Relaxed surfaces of Cd5Al6O14 (Cmc21)

Miller indices refer to the conventional cell with roughly a = 11.2 Å, b = 10.8 Å, c = 10.1 Å. A slab's termination, or an adsorbate's site, needn't be the most stable one. Unless it was free, the lattice is the bulk crystal's, which may come from another functional.

A (110) slab with Cl added as an adsorbate (Al12Cd10ClO28, net moment 1 μB), relaxed in r2SCAN with the first 30 atoms held:
51
Lattice="7.846 0 0 0 10.0873 0 0 0 22.3745" pbc="T T F"
O 4.24 6.17 6.028
O 0.407 6.503 5.958
Cd 6.331 5.596 6.307
O 2.299 8.648 6.294
Al 3.76 7.751 6.396
Cd 1.736 4.952 6.603
O 7.558 3.876 7.15
Al 0.969 7.757 7.063
O 4.822 8.764 7.28
O 3.186 3.797 7.569
Al 7.79 2.347 7.829
O 7.702 8.779 7.938
O 1.472 1.604 7.985
Cd 3.058 10.012 8.046
O 1.951 6.789 8.253
O 6.141 6.446 8.383
Al 6.115 8.201 8.356
Cd 4.145 5.502 8.538
Al 2.544 2.737 8.811
O 6.738 1.73 8.995
O 3.822 1.688 9.468
Cd 7.449 5.05 9.723
O 2.191 9.135 9.842
Al 5.414 2.335 9.946
Al 2.056 7.378 9.929
O 5.654 8.845 9.907
O 1.817 3.801 9.967
O 5.28 4.091 10.032
Cd 0.022 0.007 10.152
O 3.649 6.732 10.407
O 0.702 6.728 10.796
Al 4.919 7.787 11.058
Cd 3.189 0.292 11.322
O 1.335 1.43 11.373
Al 1.445 3.214 11.541
O 5.36 1.885 11.742
Cd 4.562 5.039 11.94
O 6.02 6.724 11.914
O 7.69 3.698 11.978
Al 7.675 7.292 12.204
O 7.72 9.072 12.234
O 4.252 8.821 12.305
O 2.849 3.652 12.47
Al 6.607 2.75 12.924
Al 4.012 2.535 13.061
Cd 5.824 9.931 13.166
Cd 1.147 0.428 13.458
O 3.286 1.008 13.497
O 5.263 3.582 13.666
O 7.13 1.379 13.881
Cl 0.668 6.717 14.096
